Relaxed structures from a DFT study of SiH4 adsorbed on Si-terminated hexagonal MoSi2(10-11)

They can include metastable forms and reference structures, such as a clean host or a free molecule. Learned potentials proposed many of the starting structures, and made any amorphous part.

A slab (H4Mo18Si43), relaxed in rev-vdW-DF2 with the first 27 atoms held:
65
Lattice="10.3614 0 0 -1.1248 10.3002 0 0 0 25" pbc="T T F"
Si 4.466 0.665 6
Si 9.451 2.389 6.018
Si 7.545 4.098 6
Si 2.169 5.822 6.018
Si 0.262 7.532 6
Si 5.248 9.255 6.018
Si 1.502 1.751 6.596
Si 4.58 5.184 6.596
Si 7.659 8.617 6.596
Si 7.383 1.099 7.139
Mo 5.476 2.832 7.148
Si 0.1 4.532 7.139
Mo 8.555 6.265 7.148
Si 3.179 7.965 7.139
Mo 1.273 9.699 7.148
Mo 9.818 0.487 7.717
Mo 2.536 3.92 7.717
Mo 5.614 7.354 7.717
Si 3.408 1.566 8.296
Mo 8.417 3.292 8.287
Si 6.487 4.999 8.296
Mo 1.134 6.726 8.287
Si -0.796 8.433 8.296
Mo 4.213 10.159 8.287
Si 0.491 2.657 8.839
Si 3.57 6.09 8.839
Si 6.649 9.524 8.839
Si 1.391 0.373 9.374
Si 6.364 2.105 9.431
Si 4.47 3.806 9.374
Si 9.443 5.538 9.43
Si 7.55 7.24 9.372
Si 2.161 8.972 9.43
Si 8.768 1.482 10.086
Si 1.487 4.913 10.084
Si 4.565 8.348 10.085
Mo 2.342 2.557 10.477
Mo 5.422 5.992 10.476
Mo 8.5 9.426 10.477
Si 4.274 0.84 10.591
Si 7.353 4.274 10.591
Si 0.07 7.709 10.589
Mo 6.703 0.192 11.181
Mo 9.783 3.626 11.184
Mo 2.499 7.058 11.179
Mo 5.259 3.055 11.615
Mo 8.338 6.489 11.612
Mo 1.055 9.92 11.615
Si 0.319 1.281 11.832
Si 3.396 4.715 11.835
Si 6.477 8.149 11.83
Si 7.658 2.408 12.234
Si 0.377 5.843 12.229
Si 3.454 9.272 12.233
Si 8.777 0.02 12.827
Si 3.227 1.738 12.826
Si 1.497 3.454 12.827
Si 6.306 5.174 12.827
Si 4.574 6.888 12.824
Si 9.382 8.602 12.826
H 0.432 6.571 15.214
H 2.7 5.719 15.435
H 2.298 8.122 15.365
Si 1.768 6.812 15.838
H 1.626 6.829 17.321

A slab (H4Mo18Si43), relaxed in rev-vdW-DF2 with the first 27 atoms held:
65
Lattice="10.3614 0 0 -1.1248 10.3002 0 0 0 25" pbc="T T F"
Si 4.466 0.665 6
Si 9.451 2.389 6.018
Si 7.545 4.098 6
Si 2.169 5.822 6.018
Si 0.262 7.532 6
Si 5.248 9.255 6.018
Si 1.502 1.751 6.596
Si 4.58 5.184 6.596
Si 7.659 8.617 6.596
Si 7.383 1.099 7.139
Mo 5.476 2.832 7.148
Si 0.1 4.532 7.139
Mo 8.555 6.265 7.148
Si 3.179 7.965 7.139
Mo 1.273 9.699 7.148
Mo 9.818 0.487 7.717
Mo 2.536 3.92 7.717
Mo 5.614 7.354 7.717
Si 3.408 1.566 8.296
Mo 8.417 3.292 8.287
Si 6.487 4.999 8.296
Mo 1.134 6.726 8.287
Si -0.796 8.433 8.296
Mo 4.213 10.159 8.287
Si 0.491 2.657 8.839
Si 3.57 6.09 8.839
Si 6.649 9.524 8.839
Si 1.391 0.373 9.374
Si 6.364 2.105 9.43
Si 4.471 3.806 9.372
Si 9.443 5.538 9.431
Si 7.549 7.24 9.373
Si 2.16 8.972 9.431
Si 8.769 1.48 10.084
Si 1.486 4.915 10.085
Si 4.565 8.349 10.086
Mo 2.343 2.558 10.477
Mo 5.421 5.992 10.478
Mo 8.5 9.424 10.477
Si 4.274 0.841 10.591
Si 7.353 4.275 10.588
Si 0.07 7.707 10.591
Mo 6.704 0.193 11.184
Mo 9.781 3.624 11.179
Mo 2.499 7.059 11.181
Mo 5.258 3.055 11.612
Mo 8.338 6.487 11.615
Mo 1.055 9.921 11.615
Si 0.316 1.281 11.835
Si 3.398 4.715 11.83
Si 6.476 8.148 11.832
Si 7.659 2.409 12.227
Si 0.375 5.839 12.233
Si 3.455 9.274 12.234
Si 8.779 0.019 12.827
Si 3.226 1.74 12.827
Si 1.495 3.456 12.825
Si 6.303 5.168 12.825
Si 4.573 6.887 12.828
Si 9.385 8.604 12.826
H 7.684 2.911 15.218
H 9.393 4.637 15.334
H 10.022 2.285 15.455
Si 8.989 3.292 15.836
H 8.843 3.327 17.318

A slab (H4Mo18Si43), relaxed in rev-vdW-DF2 with the first 27 atoms held:
65
Lattice="10.3614 0 0 -1.1248 10.3002 0 0 0 25" pbc="T T F"
Si 4.466 0.665 6
Si 9.451 2.389 6.018
Si 7.545 4.098 6
Si 2.169 5.822 6.018
Si 0.262 7.532 6
Si 5.248 9.255 6.018
Si 1.502 1.751 6.596
Si 4.58 5.184 6.596
Si 7.659 8.617 6.596
Si 7.383 1.099 7.139
Mo 5.476 2.832 7.148
Si 0.1 4.532 7.139
Mo 8.555 6.265 7.148
Si 3.179 7.965 7.139
Mo 1.273 9.699 7.148
Mo 9.818 0.487 7.717
Mo 2.536 3.92 7.717
Mo 5.614 7.354 7.717
Si 3.408 1.566 8.296
Mo 8.417 3.292 8.287
Si 6.487 4.999 8.296
Mo 1.134 6.726 8.287
Si -0.796 8.433 8.296
Mo 4.213 10.159 8.287
Si 0.491 2.657 8.839
Si 3.57 6.09 8.839
Si 6.649 9.524 8.839
Si 1.391 0.373 9.374
Si 6.365 2.105 9.43
Si 4.471 3.806 9.372
Si 9.443 5.538 9.43
Si 7.549 7.24 9.374
Si 2.16 8.972 9.431
Si 8.769 1.48 10.084
Si 1.486 4.915 10.085
Si 4.565 8.349 10.086
Mo 2.343 2.558 10.477
Mo 5.421 5.992 10.477
Mo 8.5 9.424 10.477
Si 4.274 0.841 10.591
Si 7.353 4.275 10.589
Si 0.07 7.707 10.591
Mo 6.704 0.193 11.184
Mo 9.782 3.624 11.179
Mo 2.499 7.059 11.181
Mo 5.259 3.055 11.612
Mo 8.338 6.487 11.615
Mo 1.055 9.922 11.615
Si 0.317 1.281 11.835
Si 3.398 4.715 11.831
Si 6.476 8.148 11.832
Si 7.66 2.409 12.229
Si 0.375 5.839 12.233
Si 3.455 9.274 12.233
Si 8.779 0.021 12.827
Si 3.227 1.741 12.827
Si 1.494 3.455 12.824
Si 6.303 5.169 12.826
Si 4.573 6.887 12.827
Si 9.384 8.604 12.826
H 7.719 3.184 15.203
H 9.973 2.297 15.433
H 9.607 4.706 15.374
Si 9.054 3.401 15.836
H 8.903 3.412 17.319

A slab (H4Mo18Si43), relaxed in rev-vdW-DF2 with the first 27 atoms held:
65
Lattice="10.3614 0 0 -1.1248 10.3002 0 0 0 25" pbc="T T F"
Si 4.466 0.665 6
Si 9.451 2.389 6.018
Si 7.545 4.098 6
Si 2.169 5.822 6.018
Si 0.262 7.532 6
Si 5.248 9.255 6.018
Si 1.502 1.751 6.596
Si 4.58 5.184 6.596
Si 7.659 8.617 6.596
Si 7.383 1.099 7.139
Mo 5.476 2.832 7.148
Si 0.1 4.532 7.139
Mo 8.555 6.265 7.148
Si 3.179 7.965 7.139
Mo 1.273 9.699 7.148
Mo 9.818 0.487 7.717
Mo 2.536 3.92 7.717
Mo 5.614 7.354 7.717
Si 3.408 1.566 8.296
Mo 8.417 3.292 8.287
Si 6.487 4.999 8.296
Mo 1.134 6.726 8.287
Si -0.796 8.433 8.296
Mo 4.213 10.159 8.287
Si 0.491 2.657 8.839
Si 3.57 6.09 8.839
Si 6.649 9.524 8.839
Si 1.392 0.373 9.372
Si 6.364 2.105 9.43
Si 4.47 3.806 9.373
Si 9.443 5.538 9.431
Si 7.549 7.24 9.374
Si 2.161 8.971 9.43
Si 8.768 1.481 10.085
Si 1.486 4.915 10.086
Si 4.565 8.347 10.084
Mo 2.342 2.559 10.477
Mo 5.421 5.991 10.477
Mo 8.5 9.425 10.477
Si 4.274 0.842 10.588
Si 7.353 4.274 10.591
Si 0.071 7.708 10.59
Mo 6.703 0.191 11.179
Mo 9.782 3.625 11.181
Mo 2.5 7.06 11.184
Mo 5.259 3.054 11.615
Mo 8.338 6.488 11.615
Mo 1.055 9.922 11.612
Si 0.319 1.282 11.83
Si 3.397 4.714 11.832
Si 6.474 8.148 11.835
Si 7.658 2.406 12.233
Si 0.376 5.841 12.234
Si 3.456 9.276 12.228
Si 8.777 0.022 12.825
Si 3.224 1.735 12.825
Si 1.494 3.453 12.828
Si 6.306 5.171 12.826
Si 4.575 6.887 12.827
Si 9.385 8.607 12.827
H 3.484 9.88 15.213
H 6.384 1.236 15.347
H 5.796 9.16 15.44
Si 4.805 10.202 15.833
H 4.661 10.225 17.316

A slab (H4Mo18Si43), relaxed in rev-vdW-DF2 with the first 27 atoms held:
65
Lattice="10.3614 0 0 -1.1248 10.3002 0 0 0 25" pbc="T T F"
Si 4.466 0.665 6
Si 9.451 2.389 6.018
Si 7.545 4.098 6
Si 2.169 5.822 6.018
Si 0.262 7.532 6
Si 5.248 9.255 6.018
Si 1.502 1.751 6.596
Si 4.58 5.184 6.596
Si 7.659 8.617 6.596
Si 7.383 1.099 7.139
Mo 5.476 2.832 7.148
Si 0.1 4.532 7.139
Mo 8.555 6.265 7.148
Si 3.179 7.965 7.139
Mo 1.273 9.699 7.148
Mo 9.818 0.487 7.717
Mo 2.536 3.92 7.717
Mo 5.614 7.354 7.717
Si 3.408 1.566 8.296
Mo 8.417 3.292 8.287
Si 6.487 4.999 8.296
Mo 1.134 6.726 8.287
Si -0.796 8.433 8.296
Mo 4.213 10.159 8.287
Si 0.491 2.657 8.839
Si 3.57 6.09 8.839
Si 6.649 9.524 8.839
Si 1.391 0.373 9.374
Si 6.365 2.105 9.429
Si 4.47 3.806 9.373
Si 9.443 5.538 9.431
Si 7.549 7.24 9.374
Si 2.161 8.972 9.431
Si 8.77 1.48 10.082
Si 1.486 4.915 10.085
Si 4.564 8.348 10.085
Mo 2.342 2.558 10.478
Mo 5.421 5.992 10.478
Mo 8.501 9.424 10.478
Si 4.275 0.841 10.59
Si 7.353 4.275 10.588
Si 0.071 7.707 10.591
Mo 6.705 0.192 11.178
Mo 9.782 3.624 11.181
Mo 2.5 7.058 11.182
Mo 5.26 3.054 11.612
Mo 8.338 6.487 11.616
Mo 1.056 9.921 11.616
Si 0.317 1.28 11.833
Si 3.397 4.714 11.832
Si 6.475 8.147 11.833
Si 7.66 2.407 12.226
Si 0.377 5.839 12.233
Si 3.457 9.275 12.234
Si 8.774 0.018 12.826
Si 3.229 1.74 12.824
Si 1.494 3.453 12.829
Si 6.303 5.168 12.826
Si 4.574 6.886 12.829
Si 9.385 8.606 12.825
H 5.838 0.674 15.137
H 7.612 2.332 15.197
H 5.352 2.962 15.839
Si 6.359 1.865 15.869
H 6.667 1.494 17.28
